Relaxed structures: P-3m1 MgCl2(0001) on P-3m1 Hf2N2S(0001)

7 cells of MgCl2(0001) on 7 of Hf2N2S(0001), with [5-1-40] along [5-4-10]; the film is strained by −1.2% and −1.2% in the plane and +1.9% along its normal. The learned potential PET-MAD placed the film on the substrate, for up to three pairs of terminations. DFT then relaxed up to 6 Å on each side of the interface, with the rest of the substrate held and the rest of the film rigid, and the same atoms of each slab alone.

The interface (56 Cl, 56 Hf, 28 Mg, 56 N and 28 S atoms), relaxed in r2SCAN+rVV10:
224
Lattice="-1.7854 9.2773 0 -7.1416 -6.1848 0 0 0 61.44" pbc="T T F"
N -7.142 -4.122 6.921
N -5.357 -1.029 6.921
N -1.786 -1.029 6.921
N -7.142 2.063 6.921
N -3.572 2.063 6.921
N -5.357 5.155 6.921
N -1.786 5.155 6.921
Hf -7.142 -2.061 7.454
Hf -3.572 -2.061 7.454
Hf -5.357 1.032 7.454
Hf -1.786 1.032 7.454
Hf -7.142 4.124 7.454
Hf -3.572 4.124 7.454
Hf -1.786 7.217 7.454
S -7.14 -6.182 9.349
S -5.355 -3.09 9.349
S -7.14 0.003 9.349
S -3.57 0.003 9.349
S -5.355 3.095 9.349
S -1.784 3.095 9.349
S -3.57 6.188 9.349
Hf -7.143 -4.123 11.233
Hf -5.357 -1.031 11.233
Hf -1.787 -1.031 11.233
Hf -7.143 2.062 11.233
Hf -3.572 2.062 11.233
Hf -5.357 5.154 11.233
Hf -1.787 5.154 11.233
N -7.142 -2.062 11.683
N -3.571 -2.062 11.683
N -5.356 1.031 11.683
N -1.785 1.031 11.683
N -7.142 4.123 11.683
N -3.571 4.123 11.683
N -1.785 7.216 11.683
N -7.142 -4.123 13.403
N -5.356 -1.031 13.403
N -1.785 -1.031 13.403
N -7.142 2.062 13.403
N -3.571 2.062 13.403
N -5.356 5.154 13.403
N -1.785 5.154 13.403
Hf -7.142 -2.062 13.848
Hf -3.571 -2.062 13.848
Hf -5.356 1.031 13.848
Hf -1.785 1.031 13.848
Hf -7.142 4.123 13.848
Hf -3.571 4.123 13.848
Hf -1.785 7.216 13.848
S -5.356 -3.092 15.74
S -7.142 0 15.74
S -3.571 0 15.74
S 0 0 15.74
S -5.356 3.092 15.74
S -1.785 3.092 15.74
S -3.571 6.185 15.74
Hf -7.142 -4.123 17.632
Hf -5.356 -1.031 17.632
Hf -1.785 -1.031 17.632
Hf -7.142 2.062 17.632
Hf -3.571 2.062 17.632
Hf -5.356 5.154 17.632
Hf -1.785 5.154 17.632
N -7.142 -2.062 18.077
N -3.571 -2.062 18.077
N -5.356 1.031 18.077
N -1.785 1.031 18.077
N -7.142 4.123 18.077
N -3.571 4.123 18.077
N -1.785 7.216 18.077
N -7.142 -4.123 19.797
N -5.356 -1.031 19.797
N -1.785 -1.031 19.797
N -7.142 2.062 19.797
N -3.571 2.062 19.797
N -5.356 5.154 19.797
N -1.785 5.154 19.797
Hf -7.142 -2.062 20.242
Hf -3.571 -2.062 20.242
Hf -5.356 1.031 20.242
Hf -1.785 1.031 20.242
Hf -7.142 4.123 20.242
Hf -3.571 4.123 20.242
Hf -1.785 7.216 20.242
S -5.356 -3.092 22.134
S -7.142 0 22.134
S -3.571 0 22.134
S 0 0 22.134
S -5.356 3.092 22.134
S -1.785 3.092 22.134
S -3.571 6.185 22.134
Hf -7.142 -4.123 24.026
Hf -5.356 -1.031 24.026
Hf -1.785 -1.031 24.026
Hf -7.142 2.062 24.026
Hf -3.571 2.062 24.026
Hf -5.356 5.154 24.026
Hf -1.785 5.154 24.026
N -7.142 -2.062 24.471
N -3.571 -2.062 24.471
N -5.356 1.031 24.471
N -1.785 1.031 24.471
N -7.142 4.123 24.471
N -3.571 4.123 24.471
N -1.785 7.216 24.471
N -7.142 -4.124 26.189
N -5.356 -1.03 26.189
N -1.786 -1.031 26.189
N -7.141 2.062 26.189
N -3.57 2.061 26.189
N -5.356 5.153 26.189
N -1.785 5.154 26.189
Hf -7.141 -2.062 26.633
Hf -3.571 -2.062 26.634
Hf -5.356 1.031 26.634
Hf -1.785 1.03 26.634
Hf -7.141 4.123 26.633
Hf -3.57 4.122 26.634
Hf -1.785 7.215 26.632
S -5.357 -3.092 28.525
S -7.141 0.001 28.529
S -3.57 0.002 28.532
S -0.003 -0.002 28.529
S -5.355 3.088 28.531
S -1.788 3.091 28.532
S -3.569 6.183 28.529
Hf -7.145 -4.122 30.404
Hf -5.354 -1.03 30.405
Hf -1.783 -1.031 30.411
Hf -7.144 2.058 30.407
Hf -3.572 2.06 30.429
Hf -5.356 5.151 30.4
Hf -1.786 5.155 30.408
N -7.138 -2.053 30.926
N -3.563 -2.069 30.924
N -5.36 1.027 30.939
N -1.783 1.032 30.939
N -7.15 4.122 30.921
N -3.574 4.123 30.936
N -1.786 7.213 30.938
Cl -7.508 -2.929 34.139
Cl -4.214 -1.58 34.144
Cl -0.876 -0.263 34.118
Cl -7.003 0.624 34.119
Cl -3.682 1.954 34.096
Cl -3.176 5.495 34.123
Cl -6.476 4.169 34.151
Mg -6.744 -4.828 35.528
Mg -6.24 -1.289 35.525
Mg -2.92 0.037 35.5
Mg -5.723 2.244 35.505
Mg -2.41 3.571 35.5
Mg -5.213 5.782 35.534
Mg -1.899 7.105 35.503
Cl -5.473 -3.203 36.916
Cl -4.958 0.343 36.894
Cl -1.656 1.651 36.893
Cl -7.765 2.533 36.898
Cl -4.438 3.857 36.899
Cl -1.138 5.19 36.896
Cl -3.938 7.405 36.898
Cl -7.512 -2.91 40.001
Cl -4.197 -1.584 40.001
Cl -0.881 -0.259 40.001
Cl -7.002 0.625 40.001
Cl -3.687 1.95 40.001
Cl -6.492 4.159 40.001
Cl -3.176 5.484 40.001
Mg -6.748 -4.823 41.389
Mg -6.238 -1.289 41.389
Mg -2.922 0.036 41.389
Mg -5.727 2.245 41.389
Mg -2.412 3.57 41.389
Mg -5.217 5.779 41.389
Mg -1.902 7.105 41.389
Cl -5.473 -3.204 42.776
Cl -4.963 0.33 42.776
Cl -1.648 1.656 42.776
Cl -7.769 2.539 42.776
Cl -4.453 3.865 42.776
Cl -1.137 5.19 42.776
Cl -3.943 7.399 42.776
Cl -7.512 -2.91 45.957
Cl -4.197 -1.584 45.957
Cl -0.881 -0.259 45.957
Cl -7.002 0.625 45.957
Cl -3.687 1.95 45.957
Cl -6.492 4.159 45.957
Cl -3.176 5.484 45.957
Mg -6.748 -4.823 47.345
Mg -6.238 -1.289 47.345
Mg -2.922 0.036 47.345
Mg -5.727 2.245 47.345
Mg -2.412 3.57 47.345
Mg -5.217 5.779 47.345
Mg -1.902 7.105 47.345
Cl -5.473 -3.204 48.733
Cl -4.963 0.33 48.733
Cl -1.648 1.656 48.733
Cl -7.769 2.539 48.733
Cl -4.453 3.865 48.733
Cl -1.137 5.19 48.733
Cl -3.943 7.399 48.733
Cl -7.506 -2.911 51.795
Cl -4.19 -1.586 51.795
Cl -0.875 -0.261 51.795
Cl -6.996 0.623 51.795
Cl -3.68 1.948 51.795
Cl -6.486 4.157 51.795
Cl -3.17 5.482 51.795
Mg -6.743 -4.826 53.176
Mg -6.233 -1.292 53.176
Mg -2.917 0.033 53.176
Mg -5.723 2.242 53.176
Mg -2.407 3.567 53.176
Mg -5.213 5.776 53.176
Mg -1.897 7.102 53.176
Cl -5.466 -3.206 54.57
Cl -4.956 0.329 54.57
Cl -1.64 1.654 54.57
Cl -7.762 2.538 54.57
Cl -4.446 3.863 54.57
Cl -1.13 5.188 54.57
Cl -3.936 7.397 54.57

The strained slab of P-3m1 MgCl2(0001) alone (56 Cl and 28 Mg atoms), relaxed in r2SCAN+rVV10:
84
Lattice="-1.7854 9.2773 0 -7.1416 -6.1848 0 0 0 33.6" pbc="T T F"
Cl -7.519 -2.915 6.582
Cl -4.204 -1.589 6.582
Cl -0.888 -0.264 6.582
Cl -7.009 0.619 6.582
Cl -3.694 1.945 6.582
Cl -6.499 4.153 6.582
Cl -3.183 5.479 6.582
Mg -6.755 -4.827 7.973
Mg -6.245 -1.293 7.973
Mg -2.929 0.032 7.973
Mg -5.735 2.241 7.973
Mg -2.419 3.567 7.973
Mg -5.224 5.776 7.973
Mg -1.909 7.101 7.973
Cl -5.478 -3.208 9.354
Cl -4.968 0.326 9.354
Cl -1.653 1.651 9.354
Cl -7.774 2.535 9.354
Cl -4.458 3.86 9.354
Cl -1.142 5.186 9.354
Cl -3.948 7.394 9.354
Cl -7.515 -2.915 12.449
Cl -4.2 -1.59 12.449
Cl -0.884 -0.264 12.449
Cl -7.005 0.619 12.449
Cl -3.689 1.944 12.449
Cl -6.495 4.153 12.449
Cl -3.179 5.479 12.449
Mg -6.751 -4.829 13.837
Mg -6.24 -1.295 13.837
Mg -2.925 0.031 13.837
Mg -5.73 2.24 13.837
Mg -2.415 3.565 13.837
Mg -5.22 5.774 13.837
Mg -1.904 7.099 13.837
Cl -5.476 -3.209 15.224
Cl -4.966 0.325 15.224
Cl -1.65 1.65 15.224
Cl -7.772 2.534 15.224
Cl -4.456 3.859 15.224
Cl -1.14 5.184 15.224
Cl -3.946 7.393 15.224
Cl -7.515 -2.915 18.405
Cl -4.2 -1.59 18.405
Cl -0.884 -0.264 18.405
Cl -7.005 0.619 18.405
Cl -3.689 1.944 18.405
Cl -6.495 4.153 18.405
Cl -3.179 5.479 18.405
Mg -6.751 -4.829 19.793
Mg -6.24 -1.295 19.793
Mg -2.925 0.031 19.793
Mg -5.73 2.24 19.793
Mg -2.415 3.565 19.793
Mg -5.22 5.774 19.793
Mg -1.904 7.099 19.793
Cl -5.476 -3.209 21.181
Cl -4.966 0.325 21.181
Cl -1.65 1.65 21.181
Cl -7.772 2.534 21.181
Cl -4.456 3.859 21.181
Cl -1.14 5.184 21.181
Cl -3.946 7.393 21.181
Cl -7.509 -2.917 24.243
Cl -4.193 -1.591 24.243
Cl -0.877 -0.266 24.243
Cl -6.999 0.618 24.243
Cl -3.683 1.943 24.243
Cl -6.489 4.152 24.243
Cl -3.173 5.477 24.243
Mg -6.746 -4.832 25.624
Mg -6.236 -1.297 25.624
Mg -2.92 0.028 25.624
Mg -5.726 2.237 25.624
Mg -2.41 3.562 25.624
Mg -5.216 5.771 25.624
Mg -1.9 7.096 25.624
Cl -5.469 -3.211 27.018
Cl -4.959 0.323 27.018
Cl -1.643 1.649 27.018
Cl -7.765 2.532 27.018
Cl -4.449 3.857 27.018
Cl -1.133 5.183 27.018
Cl -3.939 7.392 27.018
